Relaxed point defects in Cd3MgGeS6 (Cc)

Each is one defect in a periodic cell, named by the atoms that it adds and removes. Nearby atoms may have rearranged, and its site needn't be the most stable one. Unless it was free, the lattice is the bulk crystal's, which may come from another functional.

One S vacancy (Cd18Ge6Mg6S35, charge +2), relaxed in r2SCAN:
65
Lattice="-6.2484 10.4695 0.0149 -6.2484 -10.4695 0.0149 -4.3159 0 11.7281" pbc="T T T"
S -6.12 1.775 0.067
Cd -7.219 -6.578 1.457
S -3.078 -3.221 1.82
S -9.433 0.248 1.983
S -3.373 3.643 2.008
Cd -6.861 7.961 2.142
S -6.25 -1.723 2.271
Cd -6.932 0.794 2.251
S -6.284 5.398 2.336
S -6.292 -8.719 2.389
S -9.55 3.921 2.382
S -9.33 -3.161 2.477
S -3.083 0.293 2.473
Ge -4.142 -1.582 2.843
Ge -10.413 1.998 2.922
Ge -10.419 -4.98 2.966
Mg -9.386 5.91 3.871
Mg -9.978 -1.121 4.028
Mg -3.759 2.23 4.041
S -12.354 -1.85 4.497
S -6.079 1.474 4.544
S -4.021 -2.222 4.979
S -10.319 -5.553 5.116
S -10.12 1.474 5.057
Cd -6.126 6.373 5.737
Cd -8.136 9.587 5.7
S -8.371 -8.824 5.859
S -8.381 -1.671 5.878
Cd -5.976 -0.743 5.869
Cd -7.863 2.693 5.87
S -8.338 5.176 5.914
Cd -12.211 2.01 6.336
Cd -8.85 -3.978 6.501
S -5.4 -3.656 7.783
S -5.287 3.319 7.83
S -11.533 -0.061 7.975
Cd -9.135 -8.012 8.129
Cd -9.021 -0.651 8.129
Cd -9.174 6.195 8.125
S -8.394 8.696 8.11
S -11.435 -3.675 8.153
S -8.37 1.822 8.248
S -5.25 -0.292 8.292
S -8.399 -5.493 8.379
S -11.389 3.203 8.417
Ge -12.554 -1.871 8.746
Ge -6.257 1.592 8.8
Ge -12.487 5.046 8.801
Mg -12.099 -5.62 9.711
Mg -5.88 -2.312 9.895
Mg -12.1 1.224 10.076
S -8.235 -1.554 10.349
S -8.21 5.4 10.335
S -14.473 1.903 10.43
S -12.406 -1.456 10.919
S -6.069 1.968 10.985
S -12.302 5.562 10.954
S -10.469 -5.147 11.511
Cd -8.155 -6.261 11.562
Cd -10.159 -2.627 11.631
S -10.407 8.729 11.615
Cd -14.383 -2.9 11.731
Cd -8.147 0.632 11.731
Cd -16.31 0.729 11.742
Cd -10.086 4.281 11.735

One S vacancy (Cd18Ge6Mg6S35, charge -2), relaxed in r2SCAN:
65
Lattice="-6.2484 10.4695 0.0149 -6.2484 -10.4695 0.0149 -4.3159 0 11.7281" pbc="T T T"
Cd -3.874 0.623 0.014
S -3.073 -3.299 1.963
S -6.184 -8.541 2.173
S -9.047 -6.817 2.238
S -6.211 -1.687 2.243
Cd -6.994 0.846 2.225
S -9.056 3.526 2.215
S -6.1 5.226 2.232
Cd -6.847 7.749 2.222
S -9.442 0.037 2.256
S -9.294 -3.265 2.424
S -3.129 0.3 2.459
Cd -6.316 -5.744 2.719
Ge -4.126 -1.6 2.922
Ge -10.397 1.912 2.944
Ge -10.258 -5.164 2.959
Mg -9.935 5.421 3.649
Mg -9.948 -1.509 4.091
Mg -3.728 2.301 4.113
S -12.365 -1.91 4.53
S -6.144 1.569 4.525
S -10.377 -5.538 5.145
S -4.038 -2.013 5.089
S -10.494 1.93 5.147
Cd -6.295 -6.841 5.576
S -8.46 5.243 5.726
S -8.315 -8.728 5.847
Cd -6.104 -0.674 5.819
Cd -8.077 2.729 5.765
Cd -6.147 6.321 5.806
Cd -8.056 9.729 5.792
Cd -7.866 -4.619 5.907
S -8.334 -1.961 5.89
S -5.397 -3.638 7.908
S -11.581 -0.161 7.869
S -5.339 3.327 7.88
Cd -9.106 -0.865 8.044
Cd -9.178 6.149 8.014
Cd -9.063 -7.767 8.05
S -8.412 1.66 8.112
S -8.42 8.658 8.142
S -11.573 -3.795 8.275
S -5.3 -0.316 8.285
S -11.545 3.251 8.31
S -8.515 -5.254 8.483
Ge -12.564 -1.914 8.783
Ge -6.314 1.56 8.765
Ge -12.602 5.063 8.869
Mg -12.117 1.29 9.846
Mg -12.125 -5.773 9.929
Mg -5.899 -2.296 9.948
S -14.498 1.867 10.348
S -8.275 5.381 10.297
S -8.266 -1.561 10.357
S -6.186 2.02 10.931
S -12.42 -1.481 10.956
S -12.386 5.555 11.028
Cd -8.28 -6.332 11.626
Cd -10.149 -2.757 11.621
Cd -10.171 4.246 11.587
Cd -10.137 -9.679 11.669
S -10.555 -5.214 11.726
Cd -14.423 -2.916 11.714
S -10.495 1.736 11.692
S -10.454 8.742 11.7

One S vacancy (Cd18Ge6Mg6S35, charge -1, atomic moments summing to 0.5 μB), relaxed in r2SCAN:
65
Lattice="-6.2484 10.4695 0.0149 -6.2484 -10.4695 0.0149 -4.3159 0 11.7281" pbc="T T T"
S -6.228 -5.219 0.093
S -3.107 -3.323 1.959
S -6.206 -8.572 2.237
S -9.146 -6.829 2.17
S -9.436 0.072 2.214
Cd -6.969 0.82 2.214
S -6.148 5.24 2.247
Cd -6.873 7.766 2.22
S -6.218 -1.705 2.272
S -9.151 3.603 2.285
S -9.291 -3.271 2.409
S -3.128 0.296 2.431
Cd -6.596 -5.905 2.716
Ge -10.302 -5.144 2.941
Ge -4.121 -1.596 2.914
Ge -10.399 1.908 2.976
Mg -9.831 5.513 3.763
Mg -9.924 -1.481 4.064
Mg -3.741 2.274 4.086
S -12.337 -1.919 4.523
S -6.136 1.554 4.516
S -10.332 -5.541 5.124
S -3.998 -2.033 5.076
S -10.452 1.864 5.173
Cd -6.261 -6.952 5.572
S -8.317 -8.709 5.832
Cd -7.866 -4.59 5.814
Cd -6.065 -0.684 5.828
Cd -8.044 2.713 5.792
S -8.393 5.234 5.784
Cd -8.001 9.739 5.791
S -8.304 -1.96 5.858
Cd -6.08 6.342 5.855
S -5.375 -3.635 7.877
S -11.563 -0.174 7.862
S -5.34 3.345 7.903
Cd -9.088 -0.883 8.031
Cd -9.149 6.179 8.044
Cd -9.078 -7.767 8.056
S -8.408 1.648 8.127
S -8.404 8.683 8.138
S -11.595 3.237 8.22
S -8.49 -5.231 8.341
S -11.556 -3.799 8.33
S -5.273 -0.303 8.287
Ge -12.554 -1.91 8.798
Ge -6.308 1.563 8.768
Ge -12.597 5.07 8.823
Mg -12.128 1.282 9.831
Mg -5.896 -2.278 9.922
Mg -12.129 -5.795 9.993
S -8.277 5.393 10.324
S -8.271 -1.577 10.354
S -14.507 1.897 10.358
S -6.187 2.024 10.939
S -12.415 -1.454 10.968
S -12.403 5.534 10.985
Cd -10.162 -2.745 11.635
Cd -10.172 4.26 11.606
Cd -10.154 -9.659 11.673
Cd -8.266 -6.329 11.653
Cd -14.432 -2.879 11.703
Cd -8.211 0.623 11.71
S -10.515 1.753 11.682
S -10.473 8.757 11.705

One Mg vacancy (Cd18Ge6Mg5S36, charge -2), relaxed in r2SCAN:
65
Lattice="-6.2484 10.4695 0.0149 -6.2484 -10.4695 0.0149 -4.3159 0 11.7281" pbc="T T T"
Cd -3.945 -6.28 0.011
S -3.146 -3.341 2.042
S -9.413 0.143 2.028
S -3.139 3.621 2.047
Cd -6.9 -6.119 2.173
Cd -6.927 0.794 2.175
Cd -6.906 7.778 2.205
S -6.212 -8.667 2.322
S -6.235 -1.72 2.27
S -6.238 5.257 2.311
S -9.385 -3.187 2.423
S -3.131 0.298 2.42
S -9.304 3.773 2.457
Ge -10.374 -5.077 2.915
Ge -4.144 -1.573 2.912
Ge -10.357 1.92 2.942
Mg -9.973 -1.212 4.062
Mg -3.729 2.294 4.087
Mg -9.964 5.744 4.074
S -6.108 1.553 4.444
S -6.087 -5.42 4.514
S -12.347 -1.899 4.498
S -10.245 -5.502 5.091
S -4.012 -2.022 5.083
S -10.187 1.473 5.109
Cd -7.986 -4.277 5.808
S -8.329 -1.763 5.845
Cd -7.998 9.686 5.797
S -8.303 -8.743 5.853
Cd -6.024 -0.599 5.876
Cd -7.872 2.748 5.889
Cd -12.245 2.836 5.877
S -8.338 5.24 5.871
Cd -6.021 6.382 5.899
S -5.325 3.219 7.637
S -5.313 -3.635 7.888
S -11.581 -0.09 7.893
Cd -9.164 -7.787 8.113
S -8.403 -5.278 8.146
Cd -9.114 -0.812 8.094
S -8.377 8.687 8.138
S -8.399 1.697 8.195
Cd -9.057 6.137 8.178
S -11.455 -3.734 8.27
S -5.328 -0.316 8.328
S -11.521 3.21 8.339
Ge -12.503 -1.922 8.75
Ge -6.268 1.644 8.792
Ge -12.556 5.081 8.796
Mg -5.91 -2.266 9.921
Mg -12.162 1.193 9.956
S -8.3 -1.608 10.374
S -14.512 1.936 10.395
S -8.285 5.355 10.404
S -12.411 -1.449 10.934
S -6.14 1.988 10.967
S -12.459 5.551 10.966
Cd -14.429 -2.927 11.639
Cd -10.2 -2.816 11.637
Cd -10.188 4.332 11.618
Cd -10.185 -9.669 11.658
S -10.523 -5.264 11.682
Cd -8.179 0.636 11.651
S -10.495 1.788 11.7
S -10.486 8.748 11.71

One Mg vacancy (Cd18Ge6Mg5S36, charge -1, atomic moments summing to 0.6 μB), relaxed in r2SCAN:
65
Lattice="-6.2484 10.4695 0.0149 -6.2484 -10.4695 0.0149 -4.3159 0 11.7281" pbc="T T T"
Cd -3.931 -6.274 0.031
S -3.158 -3.339 2.026
S -9.402 0.147 2.027
S -3.139 3.63 2.03
Cd -6.901 -6.104 2.16
Cd -6.926 0.835 2.212
Cd -6.921 7.786 2.194
S -6.22 -8.655 2.321
S -6.235 -1.683 2.286
S -6.238 5.268 2.31
S -9.37 -3.191 2.43
S -3.107 0.295 2.427
S -9.285 3.761 2.474
Ge -10.373 -5.075 2.914
Ge -4.138 -1.571 2.914
Ge -10.364 1.916 2.936
Mg -9.971 -1.217 4.052
Mg -3.707 2.29 4.054
Mg -9.967 5.742 4.058
S -6.087 -5.423 4.505
S -12.355 -1.886 4.486
S -6.088 1.583 4.507
S -10.246 -5.508 5.093
S -4.005 -2.032 5.083
S -10.224 1.449 5.106
Cd -7.977 -4.281 5.798
S -8.335 -1.768 5.848
Cd -6.034 -0.63 5.843
Cd -7.973 2.732 5.825
Cd -6.056 6.369 5.799
Cd -8.005 9.68 5.795
S -8.328 -8.748 5.867
Cd -12.266 2.844 5.866
S -8.353 5.232 5.873
S -5.31 3.305 7.729
S -5.344 -3.626 7.877
S -11.572 -0.156 7.903
Cd -9.095 -7.802 8.136
S -8.408 -5.287 8.14
Cd -9.08 -0.804 8.096
S -8.386 8.648 8.133
S -11.424 -3.761 8.201
S -8.403 1.722 8.173
Cd -9.113 6.109 8.172
S -5.284 -0.249 8.284
S -11.525 3.197 8.331
Ge -12.537 -1.96 8.776
Ge -6.302 1.642 8.818
Ge -12.564 5.074 8.799
Mg -5.899 -2.264 9.928
Mg -12.152 1.159 9.979
S -8.282 -1.589 10.376
S -14.495 1.931 10.42
S -8.284 5.364 10.389
S -12.4 -1.492 10.943
S -6.137 2.016 10.97
S -12.451 5.555 10.961
Cd -10.179 4.331 11.623
Cd -10.175 -9.662 11.675
S -10.509 -5.257 11.669
Cd -14.447 -2.936 11.665
Cd -10.156 -2.813 11.681
Cd -8.179 0.648 11.677
S -10.492 1.789 11.715
S -10.486 8.762 11.704

One Cd vacancy (Cd17Ge6Mg6S36, charge -2), loosely relaxed in r2SCAN:
65
Lattice="-6.2484 10.4695 0.0149 -6.2484 -10.4695 0.0149 -4.3159 0 11.7281" pbc="T T T"
S -6.19 8.807 0.015
S -3.184 -3.403 2.038
S -3.122 3.634 2.025
Cd -6.862 -6.072 2.1
S -9.405 0.127 2.057
S -6.172 -8.586 2.217
Cd -6.946 0.87 2.2
Cd -6.966 7.784 2.21
S -6.21 -1.66 2.261
S -6.216 5.285 2.29
S -3.053 0.248 2.41
S -9.36 -3.19 2.453
S -9.031 3.623 2.848
Ge -10.363 -5.078 2.922
Ge -4.119 -1.606 2.909
Ge -10.357 1.91 2.965
Mg -3.697 2.251 4.018
Mg -10.009 -1.213 4.087
Mg -9.914 5.681 4.086
S -6.066 -5.441 4.466
S -12.376 -1.953 4.522
S -6.054 1.548 4.493
S -10.231 -5.523 5.09
S -4.006 -2.022 5.088
S -10.398 1.291 5.12
Cd -8.127 2.737 5.492
S -8.353 -8.751 5.843
Cd -7.927 -4.297 5.805
S -8.335 -1.795 5.839
Cd -8.005 9.685 5.803
Cd -6.041 -0.633 5.86
Cd -12.304 2.851 5.886
Cd -6.02 6.319 5.873
S -8.333 5.257 5.955
S -5.382 -3.638 7.855
S -11.551 -0.156 7.907
S -5.312 3.37 7.88
S -8.369 1.703 7.979
Cd -9.105 -7.83 8.141
S -8.401 -5.306 8.104
Cd -9.062 -0.803 8.089
Cd -9.163 6.209 8.145
S -8.401 8.705 8.165
S -11.511 -3.756 8.32
S -5.308 -0.308 8.308
S -11.494 3.234 8.316
Ge -6.31 1.597 8.723
Ge -12.551 -1.898 8.813
Ge -12.585 5.069 8.86
Mg -12.163 1.234 9.914
Mg -12.14 -5.739 9.962
Mg -5.906 -2.409 10.002
S -14.471 1.809 10.286
S -8.276 -1.571 10.377
S -8.284 5.429 10.389
S -6.2 2.035 10.903
S -12.409 -1.446 10.978
S -12.445 5.592 10.977
Cd -10.087 -9.593 11.591
S -10.482 -5.218 11.631
Cd -10.179 -2.782 11.646
Cd -10.282 4.337 11.601
Cd -14.461 -2.819 11.731
Cd -8.195 0.637 11.702
S -10.478 1.795 11.688

One Cd vacancy (Cd17Ge6Mg6S36, charge -1, atomic moments summing to 0.7 μB), relaxed in r2SCAN:
65
Lattice="-6.2484 10.4695 0.0149 -6.2484 -10.4695 0.0149 -4.3159 0 11.7281" pbc="T T T"
Cd -10.128 -2.819 0.035
S -6.191 8.778 0.022
S -3.194 -3.406 2.031
S -9.408 0.15 2.037
S -3.12 3.646 2.011
Cd -6.877 -6.024 2.119
S -6.146 -8.536 2.205
Cd -6.942 0.855 2.223
Cd -6.98 7.767 2.228
S -6.214 -1.665 2.261
S -6.214 5.28 2.318
S -3.041 0.249 2.406
S -9.346 -3.186 2.47
Ge -10.356 -5.074 2.931
Ge -4.119 -1.602 2.898
S -9.021 3.651 2.895
Ge -10.336 1.926 2.982
Mg -3.705 2.244 3.986
Mg -10.003 -1.212 4.076
Mg -9.934 5.737 4.121
S -6.075 -5.43 4.484
S -12.373 -1.943 4.523
S -6.055 1.55 4.505
S -10.231 -5.528 5.1
S -3.999 -2.028 5.081
S -10.394 1.286 5.125
Cd -8.123 2.756 5.504
S -8.331 -8.756 5.788
Cd -7.954 -4.316 5.83
S -8.335 -1.809 5.837
Cd -6.045 -0.643 5.848
Cd -8.005 9.681 5.795
Cd -12.287 2.855 5.879
Cd -6.012 6.327 5.862
S -8.339 5.288 5.975
S -5.399 -3.631 7.852
S -11.541 -0.149 7.89
S -5.323 3.383 7.875
Cd -9.131 -7.821 8.024
S -8.373 1.713 7.98
Cd -9.049 -0.802 8.069
S -8.411 -5.345 8.159
Cd -9.177 6.231 8.16
S -8.406 8.777 8.215
S -11.532 -3.75 8.323
S -5.309 -0.308 8.301
S -11.509 3.228 8.332
Ge -6.311 1.599 8.715
Ge -12.532 -1.876 8.826
Ge -12.573 5.077 8.878
Mg -12.05 1.234 9.9
Mg -12.154 -5.732 9.959
Mg -5.912 -2.392 9.993
S -14.538 1.391 10.037
S -8.271 -1.558 10.365
S -8.288 5.454 10.391
S -6.198 2.042 10.898
S -12.394 -1.442 10.992
S -12.451 5.587 10.995
S -10.489 -5.21 11.628
Cd -10.137 -2.774 11.649
Cd -10.267 4.362 11.632
Cd -10.169 -9.63 11.652
Cd -8.195 0.64 11.707
S -10.476 1.816 11.718

One Ge vacancy (Cd18Ge5Mg6S36, charge -4), loosely relaxed in r2SCAN:
65
Lattice="-6.2484 10.4695 0.0149 -6.2484 -10.4695 0.0149 -4.3159 0 11.7281" pbc="T T T"
S -3.057 3.669 2.048
S -3.165 -3.321 2.067
S -9.402 0.091 2.074
Cd -6.799 -6.155 2.2
Cd -6.951 0.819 2.205
Cd -6.907 7.702 2.182
S -6.185 -8.684 2.258
S -6.227 -1.689 2.259
S -6.177 5.22 2.344
S -9.41 -3.181 2.425
S -3.174 0.351 2.422
S -9.246 3.703 2.432
Ge -4.135 -1.555 2.941
Ge -10.329 1.914 2.921
Ge -10.335 -5.082 3
Mg -9.88 5.569 4
Mg -9.969 -1.283 4.129
Mg -3.739 2.381 4.092
S -6.005 -5.426 4.512
S -12.366 -2.012 4.547
S -6.108 1.552 4.51
S -10.225 -5.581 5.128
S -4.04 -1.965 5.094
S -10.267 1.373 5.092
S -8.267 -8.808 5.752
Cd -8.04 2.676 5.761
S -8.313 -1.859 5.903
Cd -6.063 -0.644 5.94
Cd -6.031 6.214 5.93
Cd -8.012 9.597 5.884
Cd -12.209 2.875 5.974
S -8.392 5.164 5.953
Cd -7.126 -4.248 6.643
S -5.15 -3.272 7.803
Cd -9.101 -7.787 7.908
S -11.598 -0.105 7.928
S -5.4 3.374 7.88
S -8.765 -5.309 8.127
Cd -9.124 -0.827 8.068
S -8.472 1.729 8.186
Cd -9.831 5.297 8.202
S -8.456 8.615 8.179
S -11.465 -3.643 8.329
S -11.582 3.402 8.317
S -5.351 -0.222 8.367
Ge -12.646 -1.854 8.819
Ge -6.364 1.639 8.814
Mg -12.046 1.5 9.757
Mg -12.112 -5.606 9.852
Mg -5.898 -2.55 9.981
S -14.478 1.933 10.238
S -8.288 5.351 10.326
S -8.285 -1.58 10.367
Cd -8.044 -5.89 10.484
S -12.476 -1.508 11.01
S -6.182 2.064 10.988
S -12.285 5.781 11.201
Cd -10.09 -9.591 11.588
S -10.44 -5.23 11.65
Cd -10.216 -2.717 11.617
Cd -10.304 4.329 11.616
Cd -14.533 -2.908 11.654
Cd -8.192 0.624 11.69
S -10.495 1.778 11.698
S -10.503 8.836 11.733

One Ge vacancy (Cd18Ge5Mg6S36, charge -3, atomic moments summing to 0.7 μB), loosely relaxed in r2SCAN:
65
Lattice="-6.2484 10.4695 0.0149 -6.2484 -10.4695 0.0149 -4.3159 0 11.7281" pbc="T T T"
Cd -3.893 0.687 0.015
S -6.173 8.904 0.063
S -3.082 3.652 2.024
S -3.141 -3.357 2.066
S -9.414 0.085 2.06
Cd -6.832 -6.129 2.217
Cd -6.969 0.826 2.212
Cd -6.903 7.787 2.243
S -6.183 -8.641 2.278
S -6.238 -1.705 2.281
S -6.22 5.271 2.258
S -9.407 -3.201 2.418
S -3.153 0.297 2.458
S -9.189 3.68 2.462
Ge -4.146 -1.602 2.949
Ge -10.321 1.909 2.928
Ge -10.372 -5.094 2.958
Mg -9.866 5.547 4.006
Mg -9.956 -1.292 4.118
Mg -3.736 2.365 4.087
S -5.997 -5.42 4.529
S -6.1 1.542 4.509
S -12.344 -2.009 4.584
S -10.275 -5.6 5.084
S -4.041 -2.027 5.119
S -10.263 1.349 5.093
S -8.263 -8.818 5.746
Cd -8.043 2.656 5.745
S -8.295 -1.861 5.917
Cd -6.054 -0.636 5.913
Cd -8.003 9.601 5.899
Cd -12.209 2.862 5.978
S -8.37 5.153 5.951
Cd -6.015 6.224 5.97
Cd -7.206 -4.228 6.55
Cd -9.09 -7.825 7.908
S -11.653 -0.137 7.905
S -5.384 3.345 7.876
S -8.777 -5.339 8.073
S -5.293 -3.486 8.064
Cd -9.177 -0.826 8.07
S -8.455 1.701 8.176
Cd -9.718 5.21 8.176
S -8.476 8.527 8.152
S -11.503 3.344 8.302
S -11.436 -3.662 8.361
S -5.294 -0.238 8.355
Ge -12.667 -1.897 8.814
Ge -6.353 1.616 8.803
Mg -12.045 1.47 9.757
Mg -12.09 -5.657 9.871
Mg -5.911 -2.206 10.03
S -14.455 1.988 10.256
S -8.259 5.363 10.335
S -8.324 -1.511 10.394
Cd -8.101 -5.829 10.451
S -12.222 5.874 10.878
S -12.506 -1.476 10.995
S -6.169 2.058 10.974
Cd -10.046 -9.528 11.624
Cd -10.264 -2.686 11.619
Cd -10.275 4.349 11.588
S -10.418 -5.209 11.667
Cd -14.543 -2.891 11.664
S -10.517 1.81 11.713

One interstitial S atom (Cd18Ge6Mg6S37, charge -2), loosely relaxed in r2SCAN:
67
Lattice="-6.2484 10.4695 0.0149 -6.2484 -10.4695 0.0149 -4.3159 0 11.7281" pbc="T T T"
Cd -5.853 4.185 0.03
S -6.183 8.84 0.02
S -6.237 -5.115 0.107
Cd -10.2 -2.865 0.054
S -9.724 2.258 0.11
Cd -3.793 -5.757 0.379
S -3.16 3.676 2.007
S -6.17 -8.741 2.206
S -3.08 -3.331 2.154
Cd -6.873 0.817 2.183
Cd -6.872 -6.298 2.314
S -9.258 -0.03 2.302
S -6.247 5.287 2.331
Cd -6.839 7.87 2.278
S -6.198 -1.713 2.364
S -3.068 0.306 2.387
S -9.446 -3.146 2.518
Ge -10.244 1.963 2.516
S -9.357 3.984 2.802
Ge -4.091 -1.544 2.938
Ge -10.391 -5.046 2.96
Mg -3.746 2.258 3.951
Mg -10.019 5.903 4.315
Mg -10.119 -1.025 4.356
S -6.087 1.575 4.495
S -6.157 -5.316 4.571
S -12.433 -1.902 4.646
S -10.295 1.476 4.971
S -10.307 -5.523 5.13
S -3.97 -1.946 5.123
S -8.268 -8.609 5.609
Cd -8.128 2.62 5.676
Cd -8.096 -4.299 5.85
Cd -6.124 -0.674 5.762
Cd -12.183 2.877 5.814
S -8.302 5.136 5.943
S -8.404 -1.796 5.957
Cd -6.061 6.373 5.996
Cd -14.227 -0.595 6.068
S -5.409 3.381 7.842
Cd -9.143 -7.654 7.873
S -5.266 -3.69 7.882
S -11.597 -0.189 7.951
S -8.316 8.249 8.028
Cd -9.118 -0.775 8.19
S -5.491 -0.379 8.237
S -8.45 1.744 8.151
Cd -9.115 5.815 8.212
S -8.417 -5.231 8.265
S -11.386 -3.796 8.433
S -11.612 3.153 8.38
Ge -6.337 1.582 8.727
Ge -12.545 -1.975 8.835
Ge -12.549 5.069 8.835
S -14.811 0.785 9.053
Mg -12.089 -5.814 9.991
Mg -5.854 -2.303 9.955
Mg -12.575 1.242 9.997
S -8.268 -1.606 10.441
S -8.228 5.328 10.508
S -6.085 2.032 10.892
S -12.521 -1.45 10.998
S -12.287 5.664 10.969
Cd -9.901 -9.576 11.251
Cd -10.274 -2.604 11.69
Cd -8.147 0.667 11.672
S -10.476 1.692 11.65

One interstitial S atom (Cd18Ge6Mg6S37, charge -1, atomic moments summing to 0.7 μB), relaxed in r2SCAN:
67
Lattice="-6.2484 10.4695 0.0149 -6.2484 -10.4695 0.0149 -4.3159 0 11.7281" pbc="T T T"
Cd -10.194 -2.832 0.045
S -6.181 8.866 0.037
S -6.239 -5.1 0.086
Cd -3.807 -5.765 0.348
S -3.181 3.652 2.005
S -3.165 -3.38 2.108
S -9.39 0.099 2.214
Cd -6.953 0.869 2.155
Cd -6.922 7.814 2.214
S -6.211 -8.659 2.295
Cd -6.943 -6.181 2.293
S -6.256 -1.668 2.318
S -6.249 5.277 2.318
S -3.056 0.25 2.416
S -9.379 -3.188 2.496
S -9.316 3.833 2.77
Ge -4.155 -1.573 2.914
Ge -10.397 -5.062 2.957
Ge -10.377 1.924 2.988
Mg -3.757 2.236 3.97
Mg -10.027 -1.224 4.192
Mg -10.019 5.833 4.251
S -6.121 1.563 4.48
S -6.15 -5.367 4.573
S -12.38 -1.968 4.552
S -10.283 -5.54 5.124
S -4.023 -2.01 5.089
S -10.313 1.407 5.172
S -8.303 -8.711 5.672
Cd -6.118 -0.663 5.79
Cd -8.059 2.662 5.766
Cd -7.989 9.736 5.788
Cd -8.065 -4.317 5.906
S -8.391 -1.814 5.941
Cd -12.268 2.881 5.9
S -8.332 5.174 5.939
Cd -6.053 6.334 5.953
Cd -9.149 -7.776 7.925
S -5.34 -3.665 7.862
S -11.572 -0.166 7.924
S -5.377 3.374 7.851
S -8.353 8.453 8
Cd -9.102 -0.781 8.174
S -5.405 -0.348 8.242
S -8.411 1.735 8.188
Cd -9.146 5.999 8.176
S -8.425 -5.33 8.278
S -11.448 -3.776 8.393
S -11.537 3.195 8.373
Ge -12.556 -1.928 8.803
Ge -6.295 1.583 8.762
Ge -12.55 5.071 8.855
S -14.801 0.775 9.34
Mg -5.841 -2.275 9.946
Mg -12.358 1.258 9.934
Mg -12.106 -5.786 9.973
S -8.247 -1.59 10.425
S -8.239 5.393 10.451
S -6.065 2.052 10.925
S -12.502 -1.435 10.973
S -12.268 5.695 10.971
S -13.925 2.364 11.467
Cd -16.144 0.96 11.589
Cd -10.262 -2.59 11.653
Cd -8.108 0.664 11.697
S -10.418 1.713 11.657
Cd -10.141 4.211 11.716

One interstitial Mg atom (Cd18Ge6Mg7S36, charge +2), loosely relaxed in r2SCAN:
67
Lattice="-6.2484 10.4695 0.0149 -6.2484 -10.4695 0.0149 -4.3159 0 11.7281" pbc="T T T"
S -6.181 -5.296 0.038
S -3.119 -3.388 1.949
S -6.022 -1.428 1.947
S -9.363 0.107 2.037
S -3.061 3.613 1.987
Mg -6.892 -6.432 2.115
Cd -6.876 7.733 2.204
S -6.215 -8.755 2.323
Cd -7.012 1.108 2.254
S -6.21 5.199 2.268
S -9.571 -3.159 2.392
S -2.941 0.268 2.406
S -9.305 3.729 2.415
Ge -3.984 -1.583 2.843
Ge -10.376 -5.171 2.918
Ge -10.359 1.88 2.906
Cd -7.176 -3.214 3.177
Mg -3.645 2.224 4.008
Mg -9.954 5.716 3.99
S -6.205 -5.263 4.182
Mg -10.044 -1.093 4.167
S -12.365 -1.951 4.527
S -6.021 1.551 4.512
S -4.076 -2.128 4.99
S -10.232 -5.619 5.08
S -10.11 1.406 5.071
S -8.25 -1.915 5.719
S -8.323 5.197 5.799
Cd -6.006 6.291 5.82
Cd -8.101 9.526 5.758
S -8.357 -8.883 5.887
Cd -5.989 -0.626 5.873
Cd -7.846 2.736 5.854
Cd -8.016 -4.5 5.956
Cd -12.205 2.02 6.308
S -5.341 -3.731 7.808
S -5.314 3.292 7.85
S -11.492 -0.195 7.918
Cd -8.993 -0.895 7.994
Cd -9.106 6.089 8.041
Cd -9.136 -7.964 8.135
S -8.349 1.612 8.119
S -8.381 -5.451 8.233
S -8.377 8.618 8.151
S -11.43 -3.816 8.269
S -5.182 -0.336 8.283
S -11.378 3.141 8.421
Ge -12.52 -1.984 8.753
Ge -6.253 1.515 8.768
Ge -12.503 4.981 8.802
Mg -12.089 -5.817 9.906
Mg -5.836 -2.352 9.866
Mg -12.079 1.144 10.012
S -8.182 -1.591 10.29
S -8.219 5.35 10.307
S -14.462 1.838 10.411
S -12.349 -1.529 10.926
S -6.116 1.99 10.929
S -12.377 5.511 10.951
Cd -10.059 -2.846 11.387
Cd -14.461 -2.86 11.51
Cd -10.124 4.265 11.6
Cd -10.138 -9.736 11.663
Cd -8.155 -6.388 11.672
Cd -8.15 0.603 11.697
S -10.424 1.764 11.735
S -10.483 8.705 11.692

One interstitial Cd atom (Cd19Ge6Mg6S36, charge +2), relaxed in r2SCAN:
67
Lattice="-6.2484 10.4695 0.0149 -6.2484 -10.4695 0.0149 -4.3159 0 11.7281" pbc="T T T"
S -3.124 -3.389 1.944
S -6.039 -1.46 1.965
S -9.349 0.096 2.028
S -3.157 3.598 1.955
Cd -6.904 -6.38 2.128
Cd -6.993 1.071 2.241
Cd -6.883 7.748 2.193
S -6.209 -8.814 2.328
S -6.233 5.219 2.273
S -9.557 -3.166 2.403
S -2.951 0.265 2.399
S -9.321 3.725 2.41
Ge -3.99 -1.588 2.841
Ge -10.399 -5.161 2.923
Ge -10.353 1.865 2.896
Cd -7.187 -3.166 3.33
Mg -3.66 2.212 3.996
Mg -9.942 5.713 3.988
Mg -10.057 -1.101 4.148
S -6.179 -5.239 4.301
S -12.373 -1.948 4.519
S -6.03 1.547 4.506
S -4.069 -2.114 4.992
S -10.246 -5.62 5.082
S -10.104 1.402 5.066
S -8.251 -1.909 5.712
Cd -7.858 2.737 5.839
S -8.326 5.198 5.804
Cd -6.019 6.299 5.813
Cd -8.092 9.542 5.762
S -8.354 -8.867 5.873
Cd -5.979 -0.614 5.879
Cd -8.077 -4.499 6.011
Cd -12.2 2.057 6.275
S -5.343 -3.729 7.803
S -5.305 3.283 7.832
S -11.495 -0.194 7.899
Cd -9.001 -0.877 8.006
Cd -9.107 6.1 8.045
Cd -9.127 -7.967 8.131
S -8.345 1.618 8.115
S -8.373 8.624 8.15
S -8.383 -5.451 8.283
S -11.435 -3.816 8.255
S -5.186 -0.34 8.285
S -11.378 3.136 8.407
Ge -12.514 -1.981 8.745
Ge -6.248 1.517 8.764
Ge -12.489 4.98 8.802
Mg -12.093 -5.824 9.879
Mg -5.834 -2.366 9.87
Mg -12.075 1.13 10.003
S -8.179 -1.597 10.288
S -8.212 5.355 10.305
S -14.452 1.827 10.401
S -12.343 -1.527 10.917
S -6.11 1.996 10.924
S -12.347 5.506 10.951
Cd -10.061 -2.838 11.398
Cd -14.446 -2.862 11.526
Cd -10.098 4.255 11.618
Cd -10.131 -9.738 11.651
Cd -8.127 -6.397 11.653
S -10.453 -5.296 11.677
Cd -8.141 0.597 11.684
S -10.418 1.754 11.724
S -10.472 8.701 11.684
